Relaxed point defects in Y2Hf2O7 (Fd-3m)

Each is one defect in a periodic cell, named by the atoms that it adds and removes. Nearby atoms may have rearranged, and its site needn't be the most stable one. Unless it was free, the lattice is the bulk crystal's, which may come from another functional.

Co in place of one Hf atom (CoHf15O56Y16, charge +3, atomic moments summing to 3.8 μB), loosely relaxed in r2SCAN:
88
Lattice="0 10.4574 0 -10.4574 0 0 0 0 10.4574" pbc="T T T"
O -1.267 3.909 0.875
O -6.547 9.189 0.875
O -9.149 1.305 1.274
O -6.047 1.315 1.278
O -1.764 1.319 1.334
O -9.141 4.408 1.277
O -0.88 6.529 1.267
O -3.889 6.566 1.347
O -9.136 8.69 1.334
O -3.926 9.576 1.267
O -3.863 3.571 1.378
O -6.884 6.593 1.376
O -6.548 3.908 1.611
O -1.3 9.155 1.788
Y -2.411 5.209 2.393
Y -5.246 8.045 2.393
Hf -5.28 2.59 2.539
Hf -7.865 5.176 2.538
Y -0.086 2.523 2.574
Hf -0.018 7.823 2.627
Y -7.931 10.367 2.575
Hf -2.633 10.437 2.628
O -3.884 1.439 3.566
O -9.017 6.571 3.567
O -4.768 4.65 3.808
O -5.808 5.69 3.807
O -1.305 0.875 3.93
O -6.517 1.768 3.912
O -8.685 3.939 3.912
O -1.335 3.879 3.893
O -1.489 6.879 3.866
O -3.575 8.966 3.866
O -6.574 9.12 3.894
O -9.581 9.151 3.93
O -9.158 1.297 4.306
Hf -7.885 2.571 5.172
Hf -0.006 10.449 5.244
Y -5.262 0.025 5.257
Y -2.456 2.462 5.311
Y -10.43 5.192 5.258
Hf -2.602 7.853 5.339
Y -7.992 8.002 5.309
Co -5.292 5.164 5.74
O -6.473 3.983 6.107
O -1.321 9.134 6.121
O -4.007 6.448 6.214
O -3.973 4.026 6.395
O -6.43 6.484 6.395
O -6.908 1.327 6.515
O -0.893 1.307 6.541
O -9.128 3.547 6.515
O -1.484 6.551 6.529
O -3.904 8.971 6.529
O -9.149 9.562 6.541
O -3.903 1.278 6.554
O -9.179 6.555 6.551
O -1.352 3.918 6.907
O -6.537 9.104 6.907
Hf -2.711 5.308 7.676
Hf -5.148 7.744 7.676
Hf -7.817 0.003 7.847
Hf -10.453 2.639 7.847
Y -5.171 2.536 7.92
Y -7.922 5.287 7.918
Y -0.032 7.784 7.866
Y -2.672 10.424 7.865
O -9.145 1.311 8.701
O -3.932 6.524 8.86
O -6.527 0.953 9.139
O -9.503 3.928 9.14
O -6.516 3.942 9.109
O -3.516 3.917 9.067
O -1.356 6.096 9.088
O -6.538 6.939 9.067
O -4.36 9.1 9.087
O -1.256 1.741 9.191
O -1.315 9.142 9.154
O -8.714 9.199 9.19
O -3.894 1.29 9.505
O -9.165 6.561 9.505
Y -10.432 0.022 10.37
Y -7.825 2.63 10.415
Hf -2.617 2.627 10.428
Hf -0.018 5.242 10.37
Y -5.201 5.255 10.429
Hf -7.829 7.839 10.428
Y -2.63 7.825 10.412
Hf -5.214 10.437 10.37

Co in place of one Hf atom (CoHf15O56Y16, charge -3, atomic moments summing to 2.2 μB), relaxed in r2SCAN:
88
Lattice="0 10.4574 0 -10.4574 0 0 0 0 10.4574" pbc="T T T"
Y -7.825 2.633 0.023
Y -5.214 5.243 0.013
O -1.29 3.911 0.915
O -6.546 9.167 0.915
O -9.154 1.302 1.303
O -6.093 1.326 1.326
O -1.734 1.323 1.322
O -3.949 3.544 1.256
O -9.131 4.365 1.326
O -6.914 6.508 1.256
O -3.916 6.543 1.296
O -0.907 6.569 1.281
O -9.134 8.724 1.323
O -3.888 9.55 1.28
O -1.279 9.178 1.701
O -6.518 3.94 1.778
Y -7.822 0.022 2.635
Y -10.434 2.635 2.634
Hf -0.013 7.841 2.631
Hf -2.616 10.445 2.631
Hf -5.176 2.681 2.681
Y -2.673 5.231 2.685
Hf -7.776 5.282 2.682
Y -5.227 7.785 2.686
O -3.949 1.256 3.544
O -9.201 6.509 3.545
O -1.29 0.917 3.911
O -6.517 1.777 3.94
O -8.683 3.941 3.94
O -4.108 3.897 3.897
O -1.243 3.929 3.932
O -6.56 6.348 3.897
O -1.323 6.945 3.929
O -3.512 9.134 3.928
O -9.541 9.168 3.911
O -6.527 9.215 3.932
O -3.91 6.548 4.114
O -9.132 1.326 4.36
Y -5.214 0.014 5.242
Y -2.675 2.683 5.233
Y -10.444 5.243 5.242
Hf -2.724 7.734 5.249
Y -7.773 7.784 5.232
Hf -0.009 10.448 5.238
Hf -7.777 2.682 5.281
Co -4.995 5.463 5.464
O -1.336 9.121 6.1
O -6.561 3.897 6.348
O -6.916 1.256 6.508
O -3.916 1.295 6.543
O -9.202 3.543 6.508
O -3.91 4.114 6.547
O -9.164 6.544 6.542
O -6.344 6.549 6.548
O -1.615 6.525 6.524
O -3.932 8.842 6.524
O -0.906 1.282 6.567
O -9.175 9.55 6.567
O -1.324 3.929 6.946
O -6.528 9.134 6.946
Hf -2.724 5.251 7.734
Hf -5.207 7.733 7.734
Hf -0.013 2.631 7.841
Y -5.225 2.686 7.784
Y -7.774 5.234 7.782
Y -0.017 7.82 7.821
Hf -7.827 10.445 7.841
Y -2.639 10.442 7.819
O -9.136 1.322 8.724
O -3.931 6.526 8.844
O -3.514 3.929 9.134
O -1.336 6.098 9.12
O -6.528 6.943 9.134
O -4.359 9.121 9.12
O -1.316 9.144 9.145
O -6.547 0.919 9.168
O -1.281 1.702 9.177
O -9.539 3.911 9.167
O -6.529 3.931 9.215
O -8.755 9.177 9.177
O -3.889 1.281 9.55
O -9.175 6.568 9.55
Hf -2.617 2.632 10.444
Hf -0.009 5.238 10.448
Hf -7.826 7.841 10.445
Y -2.638 7.819 10.443
Hf -5.22 10.449 10.448
Y -0.006 10.451 10.449

Co in place of one Hf atom (CoHf15O56Y16, charge -2, atomic moments summing to 3 μB), relaxed in r2SCAN:
88
Lattice="0 10.4574 0 -10.4574 0 0 0 0 10.4574" pbc="T T T"
Y -0.002 0.002 0
Hf -0.004 5.229 -0.001
Y -2.63 7.84 0
O -1.287 3.898 0.908
O -6.562 9.175 0.903
O -9.148 1.311 1.309
O -6.101 1.321 1.322
O -1.708 1.303 1.301
O -3.924 3.534 1.296
O -9.136 4.355 1.323
O -6.926 6.534 1.294
O -3.927 6.535 1.283
O -0.912 6.564 1.279
O -9.155 8.752 1.299
O -3.892 9.552 1.276
O -6.523 3.936 1.722
O -1.302 9.158 1.701
Hf -2.616 0 2.615
Y -10.455 2.624 2.63
Hf -0.001 7.843 2.611
Y -7.829 10.454 2.619
Hf -5.205 2.656 2.652
Y -2.699 5.228 2.69
Hf -7.801 5.255 2.658
Y -5.231 7.755 2.699
O -3.921 1.3 3.532
O -9.165 6.534 3.528
O -1.281 0.905 3.893
O -6.521 1.725 3.934
O -8.736 3.937 3.936
O -4.214 3.916 3.916
O -1.291 3.926 3.924
O -6.545 6.248 3.912
O -1.299 6.927 3.918
O -9.549 9.174 3.893
O -6.531 9.171 3.924
O -3.536 9.158 3.918
O -3.919 6.538 4.21
O -9.134 1.325 4.352
Y -5.23 0.001 5.228
Y -2.711 2.707 5.226
Co -5.229 5.228 5.225
Y -0.003 5.23 5.227
Y -7.764 7.761 5.221
Hf -2.66 7.796 5.198
Hf -10.456 10.455 5.226
Hf -7.798 2.659 5.254
O -1.329 9.135 6.1
O -6.538 3.916 6.239
O -6.926 1.296 6.532
O -3.927 1.287 6.53
O -9.156 3.533 6.538
O -3.916 4.208 6.539
O -9.17 6.531 6.528
O -6.246 6.543 6.532
O -1.725 6.517 6.515
O -3.939 8.731 6.517
O -0.9 1.274 6.567
O -9.174 9.544 6.559
O -1.296 3.92 6.921
O -6.535 9.159 6.92
Y -7.751 5.223 7.74
Hf -7.843 -0.001 7.839
Hf 0 2.615 7.841
Y -5.225 2.693 7.767
Hf -2.659 5.2 7.794
Y -10.453 7.823 7.842
Hf -5.256 7.8 7.797
Y -2.615 10.454 7.813
O -3.941 6.516 8.728
O -9.154 1.302 8.752
O -1.324 6.099 9.127
O -4.355 9.129 9.132
O -1.31 9.148 9.144
O -6.561 0.907 9.17
O -1.3 1.706 9.156
O -9.55 3.892 9.179
O -6.534 3.927 9.169
O -3.533 3.92 9.156
O -6.539 6.921 9.154
O -8.752 9.155 9.152
O -3.897 1.284 9.545
O -9.182 6.566 9.551
Hf -5.228 0 10.452
Y -7.843 2.627 10.451
Hf -2.617 2.615 10.455
Y -5.23 5.233 10.453
Hf -7.843 7.842 10.455

Co in place of one Hf atom (CoHf15O56Y16, atomic moments summing to 1 μB), loosely relaxed in r2SCAN:
88
Lattice="0 10.4574 0 -10.4574 0 0 0 0 10.4574" pbc="T T T"
Y -5.276 5.202 -0.001
Hf -0.064 5.253 0.018
Y -10.455 10.411 0.038
Hf -5.228 10.374 0.08
O -1.364 3.939 0.95
O -6.556 9.086 0.969
O -9.163 1.315 1.321
O -1.723 1.312 1.303
O -3.976 3.55 1.259
O -9.168 4.368 1.308
O -6.937 6.473 1.273
O -3.958 6.52 1.288
O -0.978 6.563 1.32
O -9.178 8.722 1.265
O -6.088 1.224 1.407
O -3.907 9.476 1.373
O -6.606 3.856 1.683
O -1.282 9.189 1.73
Y -7.783 0.027 2.608
Hf -2.603 0.016 2.646
Hf -5.244 2.64 2.615
Hf -7.837 5.198 2.643
Y -2.629 5.234 2.572
Y -5.233 7.801 2.65
Hf -0.001 7.852 2.605
Y -0.04 2.556 2.695
O -3.848 1.414 3.544
O -9.131 6.534 3.517
O -1.211 0.857 3.876
O -8.815 3.908 3.92
O -1.351 3.933 3.925
O -4.407 4.046 3.915
O -6.459 6.103 3.936
O -1.328 6.937 3.919
O -9.48 9.132 3.896
O -6.499 9.167 3.932
O -6.48 1.682 3.977
O -3.519 9.185 3.986
O -9.083 1.309 4.341
O -3.995 6.522 4.352
Co -5.229 5.316 5.139
Hf -7.79 2.65 5.226
Y -2.851 2.858 5.212
Y -10.456 5.245 5.204
Y -7.828 7.881 5.22
Hf -10.396 10.432 5.207
Y -5.179 10.451 5.25
Hf -2.621 7.809 5.254
O -6.492 4.12 5.862
O -1.287 9.139 6.092
O -3.971 4.599 6.33
O -6.052 6.54 6.405
O -9.109 6.528 6.515
O -1.639 6.527 6.543
O -9.094 9.497 6.52
O -0.779 1.218 6.581
O -6.92 1.429 6.633
O -3.893 1.351 6.576
O -9.083 3.565 6.583
O -3.853 8.767 6.597
O -1.388 3.865 6.892
O -6.483 9.196 6.903
Y -7.611 5.242 7.596
Y -2.431 0.014 7.715
Hf -7.855 0.009 7.848
Hf -0.002 2.627 7.826
Hf -2.671 5.231 7.806
Hf -5.212 7.841 7.817
Y -10.424 7.764 7.89
Y -5.232 2.37 8.083
O -9.125 1.337 8.763
O -3.983 6.476 8.774
O -3.543 3.823 9.026
O -6.607 6.916 9.041
O -1.333 1.691 9.12
O -6.569 3.879 9.102
O -1.379 6.122 9.142
O -1.296 9.133 9.141
O -8.737 9.157 9.147
O -6.506 0.794 9.183
O -9.687 3.876 9.231
O -4.357 9.054 9.224
O -9.246 6.578 9.586
O -3.949 1.27 9.662
Hf -2.604 2.608 10.447
Y -8.037 2.745 10.438
Hf -7.858 7.808 10.437
Y -2.669 7.848 10.433

Co in place of one Hf atom (CoHf15O56Y16, charge +2, atomic moments summing to 1 μB), loosely relaxed in r2SCAN:
88
Lattice="0 10.4574 0 -10.4574 0 0 0 0 10.4574" pbc="T T T"
Y -7.789 2.665 0.019
O -1.248 3.918 0.872
O -6.538 9.207 0.871
O -9.135 1.319 1.273
O -6.039 1.347 1.255
O -1.75 1.321 1.337
O -9.108 4.418 1.255
O -0.852 6.527 1.258
O -3.875 6.581 1.332
O -9.134 8.704 1.338
O -3.929 9.605 1.257
O -3.839 3.555 1.44
O -6.899 6.617 1.439
O -6.544 3.911 1.64
O -1.305 9.151 1.782
Y -2.397 5.212 2.373
Y -5.244 8.06 2.372
Y -0.056 2.522 2.607
Hf -5.284 2.588 2.558
Hf -7.867 5.172 2.557
Hf -0.007 7.826 2.616
Y -7.932 10.397 2.607
Hf -2.629 10.448 2.616
O -3.901 1.425 3.58
O -9.031 6.554 3.58
O -1.489 6.878 3.849
O -3.578 8.967 3.849
O -1.325 0.871 3.947
O -6.562 1.711 3.872
O -8.743 3.894 3.873
O -1.356 3.878 3.888
O -4.807 4.617 3.901
O -5.839 5.649 3.902
O -9.585 9.13 3.947
O -6.576 9.1 3.889
O -9.174 1.281 4.302
Hf -7.851 2.604 5.188
Y -2.474 2.463 5.31
Y -0.005 5.199 5.252
Hf -2.598 7.858 5.331
Y -7.992 7.984 5.308
Hf -0.006 10.45 5.251
Y -5.254 10.45 5.252
Co -5.279 5.176 5.703
O -6.556 3.899 6.109
O -3.939 6.516 6.147
O -1.318 9.138 6.14
O -6.926 1.265 6.498
O -3.93 1.312 6.537
O -0.937 1.303 6.534
O -9.19 3.529 6.498
O -4.095 4.108 6.55
O -6.347 6.36 6.549
O -9.145 6.527 6.535
O -1.425 6.552 6.512
O -3.903 9.03 6.513
O -9.153 9.519 6.535
O -1.404 3.908 6.886
O -6.548 9.051 6.886
Hf -2.711 5.35 7.646
Hf -5.106 7.745 7.646
Y -5.3 2.559 7.801
Hf -0.035 2.624 7.846
Y -7.899 5.159 7.801
Hf -7.831 10.42 7.846
Y -10.456 7.777 7.869
Y -2.679 10.456 7.867
O -9.206 1.249 8.624
O -3.874 6.582 8.847
O -6.573 0.942 9.135
O -9.514 3.882 9.135
O -6.513 3.945 9.138
O -1.312 6.134 9.071
O -4.323 9.144 9.07
O -1.295 9.161 9.149
O -1.292 1.737 9.191
O -3.459 4.026 9.153
O -6.43 6.994 9.153
O -8.719 9.163 9.19
O -3.931 1.348 9.498
O -9.107 6.524 9.499
Hf -5.215 0.002 10.342
Hf -10.454 5.24 10.342
Y -10.425 0.031 10.374
Hf -2.637 2.653 10.433
Y -5.154 5.302 10.362
Hf -7.803 7.819 10.433
Y -2.605 7.848 10.395

One O vacancy (Hf16O55Y16), relaxed in r2SCAN:
87
Lattice="0 10.4574 0 -10.4574 0 0 -10.4574 10.4574 10.4574" pbc="T T T"
Y -5.189 5.239 0.018
Y -2.559 7.833 0.034
Y -10.411 10.385 0.032
Hf -2.621 2.652 0.152
O -1.206 3.87 0.814
O -4.216 1.371 1.006
O -9.034 4.36 1.151
O -6.59 9.418 1.174
O -1.512 1.307 1.285
O -11.402 6.518 1.295
O -3.881 6.541 1.339
O -6.801 6.601 1.28
O -9.132 8.771 1.304
O -3.949 9.243 1.26
O -9.029 11.754 1.313
O -3.759 3.859 1.435
O -6.463 3.731 1.596
O -11.788 9.141 1.63
Hf -7.752 5.2 2.503
Hf -2.726 10.504 2.455
Hf -4.992 2.649 2.608
Y -13.019 5.329 2.645
Hf -10.456 7.842 2.582
Y -5.183 7.836 2.646
Y -10.472 12.879 2.648
Y -7.978 10.321 2.752
O -9.223 6.371 3.287
O -11.629 11.07 3.745
O -3.761 11.833 3.72
O -6.492 12.111 3.696
O -8.667 3.879 3.828
O -6.584 6.143 3.929
O -13.997 9.198 3.882
O -11.733 14.315 3.921
O -11.725 6.951 3.953
O -9.444 9.024 3.984
O -6.492 9.145 3.987
O -4.352 14.383 4.001
O -14.389 6.559 4.269
O -9.114 11.703 4.289
Y -10.256 5.158 5.03
Hf -13.088 7.855 5.223
Y -15.572 10.441 5.231
Hf -10.41 10.402 5.231
Hf -7.799 13.023 5.163
Hf -5.283 5.339 5.259
Y -7.743 7.962 5.374
Y -13.144 13.215 5.366
O -6.618 14.454 6.117
O -11.687 9.083 6.167
O -11.396 11.748 6.441
O -9.284 13.804 6.356
O -9.163 6.527 6.465
O -14.363 8.824 6.529
O -16.568 6.662 6.576
O -9.045 9.588 6.597
O -6.892 11.823 6.582
O -14.466 14.807 6.581
O -12.391 16.982 6.566
O -14.382 11.818 6.657
O -16.929 9.242 6.817
O -11.87 14.353 7.029
Y -12.911 10.376 7.66
Y -15.841 13.231 7.703
Hf -10.523 13.041 7.81
Hf -13.14 15.707 7.911
Y -18.274 15.839 7.897
Y -10.424 18.295 7.87
Hf -15.733 8.041 8.011
Hf -18.137 10.423 8.013
O -9.145 11.795 8.798
O -14.391 17.081 8.89
O -9.565 14.439 9.022
O -11.7 9.13 9.127
O -14.495 9.464 9.071
O -12.039 12.132 9.065
O -17.058 14.47 9.107
O -11.742 16.606 9.12
O -16.993 17.262 9.124
O -19.329 9.195 9.171
O -14.134 14.218 9.189
O -16.816 11.654 9.346
O -19.558 17.081 9.516
Y -18.471 13.212 10.312
Hf -20.863 15.748 10.413
Hf -18.128 18.47 10.366
Hf -15.708 20.728 10.426
